Relaxed structures: amorphous La59Hf31Pb5Te5 oxide

A learned potential made each cell by melting and quenching, and DFT then relaxed it at 0 K.

A cell of the glass, with its volume free (Hf12La22O63Pb2Te2), relaxed in r2SCAN+rVV10:
101
Lattice="11.6059 0 0 0 11.6059 0 0 0 11.6059" pbc="T T T"
O 8.526 3.322 0.334
O 2.573 9.242 0.293
O 1.26 2.934 0.405
O 5.537 3.154 0.512
O 8.869 6.669 0.908
La 3.441 7.135 0.913
O 11.329 9.031 0.868
O 5.576 9.34 1.017
Hf 10.912 7.134 1.116
O 1.231 6.364 1.215
La 10.696 2.297 1.342
Hf 6.89 10.86 1.292
La 3.313 2.412 1.425
O 10.988 4.664 1.403
O 8.561 0.496 1.563
La 7.056 7.763 2.03
O 11.23 0.097 2.132
La 7.106 2.37 2.14
O 3.337 4.772 2.185
O 5.813 0.476 2.381
O 6.787 4.958 2.421
O 2.852 0.519 2.513
La 1.537 10.241 2.586
La 9.162 5.077 2.888
O 4.991 6.944 2.899
O 7.779 9.787 2.908
O 2.403 7.816 3.07
O 10.891 6.781 3.151
O 5.039 2.818 3.402
Hf 4.882 4.785 3.379
O 9.183 2.579 3.631
La 1.39 5.541 3.605
La 9.489 11.556 3.796
O 3.99 9.732 3.894
O 8.201 7.385 4.124
La 4.605 0.402 4.293
Te 3.855 7.935 4.373
O 1.046 10.822 4.811
O 7.079 11.31 4.937
O 3.71 4.889 4.974
O 9.647 4.922 5.118
Hf 7.604 9.369 5.101
Pb 0.664 1.41 5.215
O 9.634 9.605 5.294
O 1.217 6.956 5.356
La 10.442 7.328 5.435
O 5.965 8.182 5.439
O 2.851 1.653 5.566
Hf 9.343 2.969 5.746
Pb 7.176 6.088 5.665
O 1.131 3.997 5.758
O 9.403 0.926 6.072
Hf 3.132 3.492 6.407
O 3.232 8.536 6.428
O 7.631 3.235 6.593
O 4.811 11.041 6.673
La 2.452 10.769 6.839
O 8.634 6.998 6.995
O 4.95 3.015 7.053
O 7.537 9.728 7.137
La 6.827 0.421 7.228
Hf 1.83 7.247 7.214
O 0.55 0.56 7.374
O 10.424 3.244 7.434
La 10.441 10.6 7.536
La 5.247 8.648 7.635
O 0.691 8.898 7.613
Hf 0.542 4.236 7.73
O 2.62 5.338 7.709
O 11.595 6.219 7.665
O 5.545 5.985 7.914
Hf 6.354 4.061 8.005
O 2.014 2.885 8.106
O 6.873 2.194 9.024
La 9.691 6.486 9.025
O 3.125 7.648 8.969
O 8.55 11.211 9.142
O 2.639 10.746 9.211
O 7.979 4.769 9.295
O 5.925 10.282 9.271
Hf 3.984 5.801 9.36
O 9.759 8.854 9.357
Te 7.806 9.462 9.479
La 9.235 2.697 9.585
La 1.318 1.219 9.652
O 5.139 4.05 9.685
O 11.41 4.147 9.718
O 0.004 10.838 9.829
La 1.073 8.88 10.086
Hf 5.429 2.088 10.468
O 3.597 1.379 10.757
O 10.655 1.474 10.845
O 2.625 5.328 10.763
O 11.344 6.656 10.767
O 5.161 6.573 10.904
La 4.215 10.564 10.912
O 6.204 0.497 11.373
Hf 0.8 4.84 11.387
La 6.91 5.059 11.404
O 8.003 9.737 11.412
La 10.113 10.836 11.564

A cell of the glass, with its volume free (Hf11La22O61Pb2Te2), relaxed in r2SCAN+rVV10:
98
Lattice="11.601 0 0 0 11.601 0 0 0 11.601" pbc="T T T"
O 0.748 1.782 0.389
O 2.87 9.428 0.451
Hf 4.498 10.649 0.456
Pb 3.562 5.935 0.61
O 6.059 9.442 0.981
O 0.2 10.092 1.189
O 7.089 3.942 1.293
O 11.134 7.374 1.37
O 7.525 1.24 1.618
O 10.718 3.475 1.633
Hf 9.978 9.24 1.597
Hf 0.036 5.435 1.832
O 1.863 6.223 2.112
Hf 0.96 2.423 2.299
La 6.184 7.173 2.272
O 8.305 8.371 2.288
O 4.727 11.507 2.306
La 5.238 2.545 2.439
La 1.553 8.658 2.419
O 9.362 10.96 2.427
O 2.899 2.151 2.534
O 3.987 7.577 3.001
La 7.15 10.641 2.976
La 8.789 3.538 3.068
O 4.907 4.787 3.133
O 1.053 4.173 3.298
O 10.427 5.492 3.441
O 7.706 5.66 3.381
O 10.832 8.92 3.581
O 0.349 1.294 3.744
O 2.056 10.238 4.043
O 6.851 2.506 4.054
La 3.012 5.51 4.173
O 6.423 8.656 4.192
La 9.221 7.223 4.276
La 2.889 0.708 4.427
La 10.578 11.083 4.472
La 4.129 9.16 4.623
La 6.394 4.821 5.105
O 8.17 10.957 5.197
O 4.373 2.644 5.326
O 9.143 3.713 5.425
La 11.493 4.527 5.506
O 2.456 7.566 5.502
O 4.855 11.261 5.629
La 6.414 1.3 6.149
O 2.068 4.27 6.169
O 7.825 6.596 6.206
O 10.62 6.528 6.312
O 4.663 5.865 6.363
O 2.059 1.299 6.537
La 7.164 9.013 6.454
O 4.893 8.683 6.842
O 11.147 11.429 6.813
Hf 3.308 2.895 7.013
O 6.796 3.611 7.046
Hf 3.481 7.267 7.223
O 10.925 3.068 7.421
Hf 8.81 3.336 7.357
La 0.378 8.403 7.404
O 9.518 8.833 7.412
O 8.397 1.46 7.739
Hf 0.433 1.45 7.761
Hf 9.138 6.758 7.829
O 1.665 6.652 7.947
O 4.636 1.531 8.004
O 2.696 9.167 8.196
La 4.523 10.77 8.192
O 6.902 10.438 8.319
La 9.316 11.071 8.389
O 3.891 4.152 8.54
La 5.933 5.452 8.493
O 8.663 4.898 8.601
O 7.42 7.427 8.733
O 1.842 2.511 8.849
O 10.763 6.871 9.069
O 4.039 6.93 9.243
O 11.213 0.62 9.405
La 1.709 4.942 9.408
O 0.773 9.015 9.932
Hf 2.913 8.458 10.1
La 4.014 2.365 10.193
O 4.769 9.472 10.219
O 6.26 3.924 10.351
La 7.164 8.898 10.484
O 3.293 0.147 10.665
Hf 11.332 7.495 10.843
O 8.336 11.138 10.907
Pb 10.802 2.998 10.996
O 1.856 6.941 10.967
La 1.024 11.248 11.053
O 5.756 0.749 11.213
O 9.671 8.669 11.186
O 2.888 4.077 11.348
Te 7.634 4.772 11.315
O 11.455 5.274 11.34
Te 7.59 1.181 11.36
O 6.8 6.444 11.471

A cell of the glass, with its volume free (Hf12La22O63Pb2Te2), relaxed in r2SCAN+rVV10:
101
Lattice="11.7731 0 0 0 11.7731 0 0 0 11.7731" pbc="T T T"
O 7.46 10.308 0.03
O 1.302 10.047 0.147
O 3.412 6.274 0.173
La 1.294 2.444 0.407
O 5.994 3.153 0.6
Te 4.588 4.594 0.618
O 10.931 1.065 1.026
La 11.32 6.074 1.123
O 5.732 8.319 1.146
O 4.053 10.449 1.12
O 8.37 2.293 1.189
O 9.391 4.903 1.372
Hf 0.121 11.1 1.409
O 5.978 0.613 1.457
O 9.633 7.858 1.57
Hf 6.181 10.275 1.633
O 3.321 2.968 1.653
O 1.586 0.544 1.864
Pb 7.637 6.428 1.931
La 3.414 7.953 1.941
O 0.421 3.904 2.062
Hf 6.753 2.346 2.523
La 3.729 0.621 2.599
O 1.302 6.702 2.632
La 10.209 2.734 2.875
O 7.74 10.391 2.903
O 6.777 4.292 3.026
O 11.544 10.378 3.2
La 2.244 4.629 3.269
O 4.067 6.126 3.367
La 9.56 9.19 3.555
O 5.21 10.508 3.605
O 8.179 1.644 3.745
O 2.747 8.98 3.771
O 5.401 1.774 4.017
O 7.99 7.01 4.015
O 10.345 4.509 4.505
O 2.939 0.12 4.733
O 11.645 1.935 4.701
La 5.753 5.345 4.741
La 1.219 7.583 4.915
O 10.684 7.595 4.854
La 7.2 11.726 4.874
Hf 9.389 6.055 5.122
Hf 3.863 10.071 5.07
O 1.445 5.254 5.333
La 0.603 11.644 5.422
O 9.538 10.787 5.48
O 7.781 5.148 6.094
O 4.753 8.367 6.077
La 4.235 1.701 6.169
La 0.088 3.628 6.218
O 2.13 9.607 6.183
O 4.704 4.031 6.38
O 4.955 11.185 6.514
O 7.07 1.278 7.037
O 1.821 1.553 6.954
Te 6.475 7.936 7.028
O 7.598 9.504 6.961
O 9.963 6.163 7.074
Hf 9.659 10.3 7.395
O 11.491 10.929 7.628
O 9.773 3.289 7.771
Hf 8.403 5.103 7.983
La 3.139 8.72 8.028
O 1.044 7.668 8.316
Hf 8.318 1.918 8.461
O 0.352 4.976 8.45
O 7.037 6.542 8.522
O 10.101 8.641 8.532
O 5.646 8.77 8.531
La 6.294 11.164 8.479
La 4.951 4.37 8.638
O 8.874 11.652 8.628
O 4.042 1.858 8.655
Hf 11.015 6.801 8.709
O 3.91 6.389 8.849
Hf 2.181 1.067 8.87
O 7.266 3.691 8.861
O 2.192 10.816 9.116
O 0.671 2.156 9.601
Hf 11.071 3.651 9.603
O 9.669 5.364 9.661
La 0.157 9.688 9.823
O 7.068 1.256 9.978
La 1.999 6.059 10.133
O 9.514 2.463 10.266
O 4.908 10.984 10.254
O 3.214 8.584 10.49
O 11.612 7.297 10.641
La 5.398 7.587 10.632
O 3.71 3.809 10.843
O 2.734 0.823 10.976
La 5.018 1.487 11.04
O 5.909 5.348 11.028
O 0.273 4.451 11.147
Hf 3.137 10.524 11.112
La 8.076 4.034 11.434
Pb 8.947 8.651 11.375
La 8.868 0.472 11.61
O 10.431 10.36 11.631

A cell of the glass, with its volume free (Hf11La22O61Pb2Te2), relaxed in r2SCAN+rVV10:
98
Lattice="11.5961 0 0 0 11.5961 0 0 0 11.5961" pbc="T T T"
O 4.117 7.083 0.013
O 1.979 10.609 0.148
Hf 4.344 4.943 0.155
O 0.779 6.848 0.242
O 10.845 9.321 0.232
Pb 4.417 10.544 0.22
O 9.51 4.9 0.426
O 5.332 3.089 0.678
O 6.422 8.426 0.96
O 2.674 4.045 1.112
La 9.198 10.694 1.125
O 8.358 1.924 1.422
O 4.264 0.671 1.52
Hf 6.318 1.458 1.523
La 1.583 1.064 1.572
O 11.466 2.86 1.618
La 1.204 8.894 1.67
La 0.645 5.019 1.859
Te 8.571 5.353 2.048
O 4.96 5.497 2
O 9.428 7.002 2.014
Hf 4.665 7.505 1.993
O 6.952 11.194 2.02
O 10.885 11.59 2.307
O 4.548 9.595 2.431
O 2.762 7.307 2.636
Hf 6.711 9.416 2.945
La 10.02 2.056 3.166
O 1.904 10.724 3.22
La 3.82 3.859 3.296
O 9.859 4.582 3.276
O 8.704 9.466 3.367
O 5.663 1.931 3.472
O 6.051 7.585 3.47
O 2.556 1.874 3.552
O 0.146 8.227 3.629
O 1.58 4.682 3.93
La 4.015 11.468 3.913
O 8.045 2.71 4.491
La 9.701 7.638 4.535
O 8.047 5.915 4.559
La 0.111 10.536 4.591
O 6.296 10.352 4.718
O 11.347 1.136 4.916
La 2.093 6.935 4.887
O 4.025 5.387 5.242
Te 6.267 2.73 5.26
Pb 8.263 11.46 5.268
La 1.28 2.764 5.429
Hf 8.918 4.393 5.496
La 5.974 6.797 5.643
O 4.193 8.36 5.792
O 10.761 3.807 5.926
O 6.387 1.064 6.039
O 1.343 9.145 6.13
O 3.625 2.369 6.193
O 11.579 6.645 6.205
O 10.117 9.046 6.476
O 3.654 10.961 6.633
O 7.378 3.714 6.689
O 7.384 8.386 6.757
O 9.253 5.574 7.126
La 5.885 10.233 7.135
Hf 3.069 9.011 7.297
O 1.421 4.105 7.496
La 3.738 4.851 7.534
O 2.48 7.008 7.547
Hf 0.12 8.228 7.527
Hf 11.225 5.056 7.6
O 8.248 11.052 7.565
Hf 3.673 1.117 7.721
O 5.801 5.86 7.872
Hf 8.68 8.992 8.145
O 1.85 0.94 8.485
O 5.505 0.574 8.614
La 7.709 5.014 8.739
O 4.491 8.866 8.748
O 1.541 9.201 8.784
O 3.818 2.788 8.903
O 0.026 6.644 8.916
O 10.489 9.058 9.047
O 10.828 3.954 9.3
O 7.977 2.34 9.442
O 8.309 7.294 9.403
Hf 7.713 0.265 9.487
O 7.299 9.804 9.502
La 1.549 3.044 9.671
La 2.267 7.191 10.016
La 0.363 10.911 10.022
La 5.75 2.622 10.056
O 3.048 5.043 10.075
La 6.075 7.836 10.264
O 9.427 0.145 10.492
O 6.016 5.118 10.565
O 0.402 1.488 10.937
La 10.268 7.278 10.9
La 9.869 2.565 11.084
O 6.543 0.681 11.157

A cell of the glass, with its volume free (Hf12La22O62PbTe2), relaxed in r2SCAN+rVV10:
99
Lattice="11.4745 0 0 0 11.4745 0 0 0 11.4745" pbc="T T T"
Te 3.05 3.61 0.039
La 0.395 10.118 0.023
O 11.277 0.836 0.536
O 3.961 8.816 0.613
O 8.316 2.72 0.726
Hf 6.695 3.846 0.817
O 1.513 4.56 0.819
O 7.055 7.228 0.769
La 6.999 9.659 0.869
La 3.146 6.739 1.241
O 2.521 10.968 1.257
O 4.986 5.181 1.418
O 0.441 6.844 1.423
O 3.196 2.622 1.679
La 9.42 7.018 1.713
O 5.321 11.098 1.775
O 8.296 0.162 2.027
O 7.687 5.054 2.104
O 5.959 2.829 2.418
O 11.317 9.719 2.365
Hf 3.826 9.846 2.526
La 1.162 0.996 2.578
Hf 6.273 6.422 2.589
O 5.572 8.342 2.718
La 9.502 2.886 2.821
Hf 0.685 5.209 2.795
O 8.325 8.929 2.791
O 10.158 5.207 2.904
O 0.399 3.21 3.089
O 2.824 8.124 3.148
Hf 4.28 3.659 3.165
O 2.753 5.085 3.206
Hf 9.529 10.587 3.306
La 6.372 0.865 3.591
O 10.578 0.777 3.751
Hf 0.962 8.797 3.889
O 2.261 10.506 3.875
O 5.333 5.193 4.027
O 7.48 6.876 4.12
O 0.744 6.762 4.232
O 5.118 10.375 4.289
O 4.317 2.188 4.477
Hf 6.797 8.94 4.454
O 7.961 2.527 4.643
O 7.921 10.776 4.672
O 10.582 9.432 4.796
La 3.431 6.379 5.144
La 7.238 4.673 5.398
O 5.219 8.034 5.497
Pb 9.713 7.491 5.706
O 1.529 8.882 5.924
La 3.687 9.928 6.072
Te 0.287 3.277 6.213
O 3.027 4.445 6.238
O 7.698 8.465 6.243
O 10.221 4.293 6.481
O 10.84 1.662 6.711
La 3.564 2.149 6.722
La 0.129 10.859 6.693
O 2.246 0.183 6.82
La 8.377 1.316 6.77
O 5.534 5.706 6.773
O 7.529 3.512 7.329
Hf 6.209 7.499 7.31
O 10.737 8.703 7.391
O 5.956 0.848 7.517
O 3.046 7.453 7.515
O 1.257 3.164 7.824
Hf 1.041 7.779 7.755
O 5.285 9.261 7.8
O 0.274 6.086 8.219
O 8.206 10.858 8.212
O 7.965 6.777 8.31
La 3.664 5.275 8.425
O 4.319 3.131 8.578
La 9.296 4.611 8.733
Hf 6.257 10.75 8.8
O 9.03 2.161 9.118
La 6.405 2.645 9.211
La 9.325 9.09 9.178
O 11.1 11.107 9.226
O 5.413 6.865 9.251
La 0.183 1.902 9.571
O 1.171 8.577 9.563
O 4.27 10.837 9.58
La 3.758 8.579 9.734
O 6.976 8.964 9.999
O 10.942 3.99 10.163
Hf 7.205 6.78 10.262
O 7.143 4.744 10.407
O 2.74 6.405 10.436
O 6.632 0.357 10.515
La 0.369 6.016 10.616
O 2.292 2.081 10.725
O 9.337 6.791 10.672
La 8.961 0.774 11.12
O 5.155 2.844 11.267
La 4.244 0.6 11.439
O 9.479 9.828 11.419

A cell of the glass, with its volume free (Hf12La22O61Pb2Te), relaxed in r2SCAN+rVV10:
98
Lattice="11.6128 0 0 0 11.6128 0 0 0 11.6128" pbc="T T T"
O 9.475 1.455 0.095
O 3.782 0.95 0.302
O 0.987 1.35 0.28
Hf 8.265 3.245 0.436
O 6.655 4.405 0.363
O 2.895 6.986 0.589
O 6.848 1.41 0.741
La 1.01 8.446 0.747
O 8.233 10.712 0.897
O 10.535 7.09 1.024
Pb 4.499 8.456 0.98
O 6.264 6.954 1.273
O 1.876 10.634 1.395
La 8.497 8.255 1.475
La 11.08 0.045 1.602
La 2.519 2.445 2.03
O 0.211 3.206 2.314
O 8.323 3.598 2.371
La 5.879 11.261 2.46
La 10.388 5.116 2.598
La 6.178 5.068 2.876
O 10.541 9.599 2.927
O 4.065 4.057 3.007
O 1.928 8.663 2.997
O 3.898 0.823 3.225
O 8.408 6.577 3.242
O 1.125 0.683 3.29
Hf 2.557 10.745 3.296
O 7.451 9.195 3.358
O 10.069 1.023 3.617
O 4.398 9.896 3.602
O 0.354 6.261 3.807
O 7.091 0.479 4.05
Hf 0.088 2.249 4.167
La 8.953 10.683 4.435
La 0.403 8.385 4.517
La 8.275 2.431 4.61
O 1.904 3.066 4.633
O 10.323 3.715 4.618
La 2.422 5.375 4.57
O 6.411 3.643 4.702
O 5.655 6.939 4.663
Hf 7.486 7.601 4.732
La 4.5 2.367 5.018
O 1.941 10.171 5.134
La 4.161 8.804 5.648
O 2.51 7.304 6.03
O 8.512 6.539 6.146
O 7.793 9.169 6.087
O 0.1 1.541 6.2
O 3.774 4.328 6.297
O 9.01 0.308 6.517
O 3.152 1.213 6.631
O 0.772 5.167 6.562
La 10.124 4.907 6.699
O 5.944 1.026 7.045
O 8.852 2.953 7.049
La 1.424 11.177 7.136
La 1.913 3.22 7.356
Hf 10.288 1.56 7.544
O 3.573 10.19 7.611
O 5.477 8.147 7.687
O 0.166 9.184 7.671
La 7.323 10.824 7.661
La 4.56 5.809 7.924
Pb 6.792 3.185 8.05
La 1.089 6.957 8.107
Hf 4.295 0.627 8.214
La 8.023 7.507 8.223
O 11.282 3.058 8.541
O 11.002 0.104 8.668
O 10.097 6.243 8.657
O 2.441 4.922 8.826
O 6.779 5.72 8.937
O 4.471 2.478 8.954
O 8.889 9.622 9.141
O 2.382 0.57 9.211
O 3.125 7.371 9.189
Hf 4.348 9.07 9.228
O 5.489 10.897 9.271
Hf 10.839 9.803 9.375
O 7.527 2.402 10.104
O 11.416 8.002 10.172
O 4.672 5.244 10.436
O 5.594 8.061 10.518
Hf 10.322 6.344 10.704
O 3.074 9.682 10.724
La 0.199 3.152 10.823
O 0.623 5.54 10.767
Hf 2.703 5.569 10.763
Hf 6.419 6.229 10.947
O 8.356 6.976 10.864
Te 7.945 0.413 11.128
La 4.902 2.83 11.088
O 0.109 10.456 11.094
Hf 2.263 11.524 11.133
O 2.615 3.744 11.576
O 9.807 4.425 11.558
